Relaxed structures: RbSrCl2Br

Films of RbSrCl2Br with (101) faces were cut to different thicknesses. Each has the bulk's composition, and bare surfaces. Indices refer to the conventional cell of the ordered crystal (P4/mbm). The in-plane lattice was held at the bulk's, and all atoms relaxed.

The (101) surface of RbSrCl2Br (P4/mbm), 4.7 Å film, relaxed in HSE06 (VASP):
10
Lattice="7.7274 0 0 0 9.8071 0 0 0 16.909" pbc="T T F"
Br 3.115 1.372 6.293
Cl 6.238 4.612 6.903
Rb 0.078 1.888 7.845
Sr 3.554 9.009 8.134
Cl 2.469 6.401 8.382
Cl 6.333 8.778 8.527
Sr 7.417 6.171 8.775
Rb 3.942 3.484 9.064
Cl 2.374 0.76 10.006
Br 6.979 4.001 10.616

The (101) surface of RbSrCl2Br (P4/mbm), 4.7 Å film, relaxed in PBEsol (GPAW):
10
Lattice="7.5837 0 0 0 9.6407 0 0 0 16.909" pbc="T T F"
Br 3.133 1.435 6.293
Cl 6.038 4.667 7.031
Rb 0.082 1.936 7.777
Sr 3.488 8.794 7.992
Cl 2.427 6.211 8.37
Cl 6.219 8.711 8.539
Sr 7.28 6.128 8.917
Rb 3.874 3.346 9.132
Cl 2.246 0.614 9.878
Br 6.925 3.847 10.616

The (101) surface of RbSrCl2Br (P4/mbm), 4.7 Å film, relaxed in r2SCAN (VASP):
10
Lattice="7.6746 0 0 0 9.7525 0 0 0 16.909" pbc="T T F"
Br 3.25 1.471 6.263
Cl 6.053 4.849 7.111
Rb 0.071 2.004 7.71
Sr 3.541 8.837 7.887
Cl 2.434 6.251 8.354
Cl 6.271 8.844 8.555
Sr 7.379 6.258 9.022
Rb 3.908 3.339 9.199
Cl 2.216 0.494 9.798
Br 7.088 3.872 10.646

The (101) surface of RbSrCl2Br (P4/mbm), 7.0 Å film, relaxed in HSE06 (VASP):
15
Lattice="7.7274 0 0 0 9.8071 0 0 0 19.2533" pbc="T T F"
Rb 7.373 2.772 6.525
Cl 6.419 5.733 6.457
Cl 2.698 6.976 8.041
Cl 6.435 9.73 8.249
Br 2.246 1.457 8.283
Sr 7.631 7.08 8.556
Br 0 4.204 9.627
Rb 3.864 4.204 9.627
Sr 3.864 9.108 9.627
Sr 0.096 1.328 10.697
Br 5.481 6.951 10.97
Cl 1.292 8.486 11.005
Cl 5.029 1.433 11.213
Rb 0.354 5.637 12.729
Cl 1.309 2.676 12.796

The (101) surface of RbSrCl2Br (P4/mbm), 7.0 Å film, relaxed in PBEsol (GPAW):
15
Lattice="7.5837 0 0 0 9.6407 0 0 0 19.2533" pbc="T T F"
Cl 6.227 5.634 6.526
Rb 7.226 2.736 6.573
Cl 2.67 6.834 8.049
Br 2.184 1.428 8.288
Cl 6.313 9.599 8.26
Sr 7.491 6.972 8.572
Br 0 4.133 9.627
Rb 3.792 4.133 9.627
Sr 3.792 8.953 9.627
Sr 0.093 1.294 10.681
Br 5.4 6.838 10.965
Cl 1.271 8.307 10.994
Cl 4.914 1.432 11.205
Cl 1.357 2.631 12.728
Rb 0.358 5.53 12.68

The (101) surface of RbSrCl2Br (P4/mbm), 7.0 Å film, relaxed in r2SCAN (VASP):
15
Lattice="7.6746 0 0 0 9.7525 0 0 0 19.2533" pbc="T T F"
Rb 7.312 2.771 6.523
Cl 6.279 5.715 6.51
Cl 2.689 6.925 8.026
Cl 6.389 9.703 8.243
Br 2.224 1.438 8.265
Sr 7.576 7.051 8.572
Br 0 4.181 9.627
Rb 3.837 4.181 9.627
Sr 3.837 9.057 9.627
Sr 0.098 1.311 10.681
Br 5.45 6.924 10.988
Cl 1.286 8.411 11.01
Cl 4.986 1.437 11.227
Cl 1.396 2.647 12.743
Rb 0.362 5.591 12.73

The (101) surface of RbSrCl2Br (P4/mbm), 9.4 Å film, relaxed in HSE06 (VASP):
20
Lattice="7.7274 0 0 0 9.8071 0 0 0 21.5975" pbc="T T F"
Cl 6.171 4.303 6.592
Br 2.929 1.467 7.309
Sr 7.724 6.216 7.713
Cl 2.651 7.006 7.741
Rb 7.365 1.622 7.798
Cl 6.242 8.478 8.191
Rb 3.907 4.192 9.006
Sr 3.679 9.232 9.3
Br 0.428 4.486 10.129
Cl 5.268 1.553 10.615
Cl 1.404 0.085 10.983
Br 4.291 6.959 11.469
Sr 7.542 2.212 12.298
Rb 0.043 7.252 12.591
Cl 2.378 2.966 13.407
Rb 3.502 0.015 13.8
Cl 6.515 4.439 13.856
Sr 3.86 5.228 13.884
Br 6.793 0.17 14.289
Cl 2.308 7.142 15.006

The (101) surface of RbSrCl2Br (P4/mbm), 9.4 Å film, relaxed in PBEsol (GPAW):
20
Lattice="7.5837 0 0 0 9.6407 0 0 0 21.5975" pbc="T T F"
Cl 5.981 4.132 6.666
Br 2.904 1.465 7.353
Sr 0.007 6.039 7.661
Cl 2.652 6.814 7.757
Rb 7.249 1.568 7.976
Cl 6.193 8.268 8.374
Rb 3.844 4.096 9.164
Sr 3.597 9.043 9.296
Br 0.352 4.398 10.109
Cl 5.14 1.463 10.678
Cl 1.348 0.146 10.919
Br 4.144 6.853 11.489
Sr 7.389 2.208 12.301
Rb 0.052 7.154 12.433
Cl 2.402 2.982 13.224
Rb 3.457 0.041 13.621
Cl 6.443 4.437 13.841
Sr 3.799 5.211 13.937
Br 6.696 0.145 14.244
Cl 2.189 7.119 14.931

The (101) surface of RbSrCl2Br (P4/mbm), 9.4 Å film, relaxed in r2SCAN (VASP):
20
Lattice="7.6746 0 0 0 9.7525 0 0 0 21.5975" pbc="T T F"
Cl 6.041 4.179 6.614
Br 2.95 1.474 7.327
Sr 0.013 6.094 7.598
Cl 2.677 6.893 7.742
Rb 7.323 1.566 7.938
Cl 6.278 8.327 8.378
Rb 3.904 4.144 9.178
Sr 3.651 9.141 9.288
Br 0.33 4.439 10.079
Cl 5.206 1.463 10.695
Cl 1.368 0.165 10.903
Br 4.167 6.942 11.518
Sr 7.488 2.24 12.31
Rb 0.067 7.237 12.42
Cl 2.441 3.053 13.219
Rb 3.486 0.063 13.659
Cl 6.514 4.487 13.856
Sr 3.851 5.287 13.999
Br 6.787 0.155 14.27
Cl 2.204 7.202 14.983
